Relaxed surfaces of MgMoO4 (C2/m)

Miller indices refer to the conventional cell with roughly a = 10.2 Å, b = 9.2 Å, c = 7.0 Å, beta = 105.9°. A slab's termination, or an adsorbate's site, needn't be the most stable one. Unless it was free, the lattice is the bulk crystal's, which may come from another functional.

A (001) slab (16 Mg, 16 Mo and 64 O atoms), relaxed in r2SCAN:
96
Lattice="6.9269 0 0 1.4298 13.7798 0 0 0 28.0379" pbc="T T F"
O 7.369 4.496 7.127
O 8.084 11.386 7.127
O 0.598 0.197 7.545
O 1.313 7.087 7.545
O 5.231 6.206 7.579
O 5.946 13.096 7.579
Mg 3.284 6.44 7.985
Mg 3.999 13.33 7.985
Mo 6.944 5.834 8.058
Mo 7.659 12.724 8.058
O 1.895 5.712 9.332
O 2.61 12.602 9.332
O 3.027 0.837 9.508
O 5.891 0.92 9.49
O 3.742 7.727 9.508
O 6.606 7.809 9.49
Mg 0.96 0.978 9.756
O 6.474 5.061 9.764
Mg 1.675 7.868 9.756
O 7.189 11.951 9.764
O 1.4 2.893 10.076
O 2.115 9.783 10.076
Mo 4.494 1.105 10.527
Mo 5.209 7.995 10.527
Mo 1.448 4.505 10.721
Mo 2.163 11.395 10.721
O 4.661 2.696 11.187
O 5.376 9.586 11.187
O 3.041 4.715 11.424
O 3.756 11.605 11.424
Mg 5.227 4.688 11.473
Mg 5.942 11.578 11.473
O 0.588 0.447 11.679
O 1.303 7.337 11.679
O 5.194 6.785 11.852
O 5.908 13.674 11.852
O 7.214 4.518 12.111
O 7.928 11.408 12.111
Mo 0.678 0.571 13.437
Mo 1.393 7.461 13.437
O 5.083 4.625 13.726
O 5.798 11.515 13.726
O 2.284 0.107 13.884
O 0.303 2.2 13.917
O 2.999 6.996 13.884
O 1.018 9.09 13.917
Mg 4.999 6.769 13.952
Mg 5.714 13.659 13.952
O 4.259 1.913 14.121
Mg 7.205 4.234 14.085
O 4.974 8.803 14.121
Mg 7.92 11.124 14.085
O 2.278 4.007 14.154
O 2.993 10.897 14.154
O 7.121 6.379 14.312
O 7.836 13.269 14.312
Mo 3.884 3.542 14.601
Mo 4.599 10.432 14.601
O 4.99 6.485 15.926
O 5.705 13.375 15.926
O 7.01 4.219 16.186
O 7.725 11.109 16.186
O 3.974 3.666 16.358
O 4.689 10.556 16.358
O 2.236 6.289 16.614
Mg 6.977 6.315 16.565
O 2.951 13.178 16.614
Mg 7.692 13.205 16.565
O 6.828 1.418 16.851
O 7.543 8.308 16.851
Mo 3.829 6.498 17.317
Mo 4.544 13.388 17.317
Mo 6.995 3.008 17.511
Mo 7.71 9.898 17.511
O 3.163 1.221 17.962
O 3.877 8.11 17.962
Mg 3.602 3.135 18.282
O 5.73 5.942 18.274
Mg 4.317 10.025 18.282
O 6.445 12.832 18.274
O 5.598 3.194 18.548
O 1.535 3.276 18.53
O 6.313 10.084 18.548
O 2.25 10.166 18.53
O 3.382 5.291 18.706
O 4.097 12.181 18.706
Mo 5.26 5.169 19.98
Mo 5.975 12.059 19.98
Mg 1.993 4.563 20.053
Mg 2.708 11.453 20.053
O 3.964 3.916 20.493
O 6.973 4.797 20.458
O 4.679 10.806 20.493
O 7.688 11.687 20.458
O 4.835 6.507 20.911
O 5.55 13.397 20.911

A (001) slab with CO added as an adsorbate (1 C, 16 Mg, 16 Mo and 65 O atoms), relaxed in r2SCAN with the first 50 atoms held:
98
Lattice="6.9269 0 0 1.4298 13.7798 0 0 0 28.0379" pbc="T T F"
O 7.369 4.496 5.877
O 8.084 11.386 5.877
O 0.598 0.197 6.295
O 5.231 6.206 6.329
O 1.313 7.087 6.295
O 5.946 13.096 6.329
Mg 3.284 6.44 6.735
Mg 3.999 13.33 6.735
Mo 6.944 5.834 6.808
Mo 7.659 12.724 6.808
O 1.895 5.712 8.082
O 2.61 12.602 8.082
O 5.891 0.92 8.24
O 6.606 7.809 8.24
O 3.027 0.837 8.258
O 3.742 7.727 8.258
Mg 0.96 0.978 8.506
O 6.474 5.061 8.514
Mg 1.675 7.868 8.506
O 7.189 11.951 8.514
O 1.4 2.893 8.826
O 2.115 9.783 8.826
Mo 4.494 1.105 9.277
Mo 5.209 7.995 9.277
Mo 1.448 4.505 9.471
Mo 2.163 11.395 9.471
O 4.661 2.696 9.937
O 5.376 9.586 9.937
O 3.041 4.715 10.174
Mg 5.227 4.688 10.223
O 3.756 11.605 10.174
Mg 5.942 11.578 10.223
O 0.588 0.447 10.429
O 1.303 7.337 10.429
O 5.194 6.785 10.602
O 5.908 13.674 10.602
O 7.214 4.518 10.861
O 7.928 11.408 10.861
Mo 0.678 0.571 12.187
Mo 1.393 7.461 12.187
O 5.083 4.625 12.476
O 5.798 11.515 12.476
O 2.284 0.107 12.634
O 2.999 6.996 12.634
O 0.303 2.2 12.667
Mg 4.999 6.769 12.702
O 1.018 9.09 12.667
Mg 5.714 13.659 12.702
Mg 7.205 4.234 12.835
Mg 7.92 11.124 12.835
O 4.259 1.91 12.859
O 2.277 4.005 12.902
O 4.976 8.803 12.872
O 2.995 10.894 12.894
O 7.126 6.374 13.064
O 7.834 13.272 13.062
Mo 3.884 3.539 13.341
Mo 4.597 10.432 13.354
O 5.003 6.494 14.676
O 5.703 13.37 14.68
O 7.005 4.212 14.948
O 7.742 11.11 14.925
O 3.988 3.662 15.097
O 4.669 10.551 15.112
Mg 6.994 6.312 15.317
Mg 7.687 13.204 15.315
O 2.256 6.248 15.381
O 2.944 13.204 15.351
O 6.808 1.424 15.631
O 7.595 8.294 15.585
Mo 3.851 6.482 16.073
Mo 4.532 13.395 16.065
Mo 7.742 9.89 16.243
Mo 6.974 3.016 16.286
O 3.165 1.228 16.712
O 3.868 8.092 16.725
Mg 3.588 3.147 16.998
O 5.735 5.937 17.02
O 6.458 12.829 17.031
Mg 4.32 10.006 17.053
O 5.577 3.198 17.328
O 1.524 3.276 17.298
O 6.33 10.068 17.253
O 2.261 10.183 17.282
O 4.093 12.2 17.448
O 3.41 5.252 17.463
Mo 5.978 12.02 18.706
Mg 1.999 4.574 18.818
Mo 5.262 5.19 18.753
Mg 2.721 11.49 18.829
O 6.979 4.812 19.223
O 4.701 10.737 19.164
O 7.661 11.619 19.206
O 3.969 3.98 19.336
O 4.864 6.566 19.639
O 5.534 13.33 19.688
C 3.003 13.051 20.543
O 3.003 13.761 21.41

A (001) slab (16 Mg, 16 Mo and 64 O atoms), relaxed in HSE06+D4 with the first 50 atoms held:
96
Lattice="6.9269 0 0 1.4298 13.7798 0 0 0 28.0379" pbc="T T F"
O 7.369 4.496 5.877
O 8.084 11.386 5.877
O 0.598 0.197 6.295
O 5.231 6.206 6.329
O 1.313 7.087 6.295
O 5.946 13.096 6.329
Mg 3.284 6.44 6.735
Mg 3.999 13.33 6.735
Mo 6.944 5.834 6.808
Mo 7.659 12.724 6.808
O 1.895 5.712 8.082
O 2.61 12.602 8.082
O 5.891 0.92 8.24
O 6.606 7.809 8.24
O 3.027 0.837 8.258
O 3.742 7.727 8.258
Mg 0.96 0.978 8.506
O 6.474 5.061 8.514
Mg 1.675 7.868 8.506
O 7.189 11.951 8.514
O 1.4 2.893 8.826
O 2.115 9.783 8.826
Mo 4.494 1.105 9.277
Mo 5.209 7.995 9.277
Mo 1.448 4.505 9.471
Mo 2.163 11.395 9.471
O 4.661 2.696 9.937
O 5.376 9.586 9.937
O 3.041 4.715 10.174
Mg 5.227 4.688 10.223
O 3.756 11.605 10.174
Mg 5.942 11.578 10.223
O 0.588 0.447 10.429
O 1.303 7.337 10.429
O 5.194 6.785 10.602
O 5.908 13.674 10.602
O 7.214 4.518 10.861
O 7.928 11.408 10.861
Mo 0.678 0.571 12.187
Mo 1.393 7.461 12.187
O 5.083 4.625 12.476
O 5.798 11.515 12.476
O 2.284 0.107 12.634
O 2.999 6.996 12.634
O 0.303 2.2 12.667
Mg 4.999 6.769 12.702
O 1.018 9.09 12.667
Mg 5.714 13.659 12.702
Mg 7.205 4.234 12.835
Mg 7.92 11.124 12.835
O 4.254 1.922 12.864
O 2.289 3.994 12.9
O 4.969 8.812 12.864
O 3.003 10.884 12.9
O 7.131 6.387 13.049
O 7.846 13.277 13.049
Mo 3.885 3.541 13.334
Mo 4.6 10.431 13.334
O 4.999 6.487 14.665
O 5.713 13.377 14.665
O 7.037 4.228 14.915
O 7.752 11.118 14.915
O 3.98 3.658 15.076
O 4.695 10.548 15.076
O 2.261 6.316 15.344
Mg 6.98 6.326 15.293
O 2.976 13.206 15.344
Mg 7.695 13.215 15.293
O 6.852 1.427 15.56
O 7.567 8.317 15.56
Mo 3.836 6.519 16.038
Mo 4.551 13.409 16.038
Mo 7.034 3.005 16.209
Mo 7.749 9.895 16.209
O 3.186 1.226 16.675
O 3.901 8.116 16.675
Mg 3.645 3.127 17.005
O 5.738 5.958 16.99
Mg 4.36 10.017 17.005
O 6.453 12.848 16.99
O 5.646 3.199 17.225
O 1.567 3.276 17.215
O 6.361 10.089 17.225
O 2.281 10.166 17.215
O 3.396 5.331 17.419
O 4.111 12.221 17.419
Mg 2.014 4.568 18.719
Mo 5.289 5.166 18.664
Mg 2.729 11.458 18.719
Mo 6.004 12.056 18.664
O 4.007 3.894 19.129
O 6.993 4.799 19.126
O 4.722 10.784 19.129
O 7.708 11.689 19.126
O 4.863 6.464 19.622
O 5.578 13.354 19.622
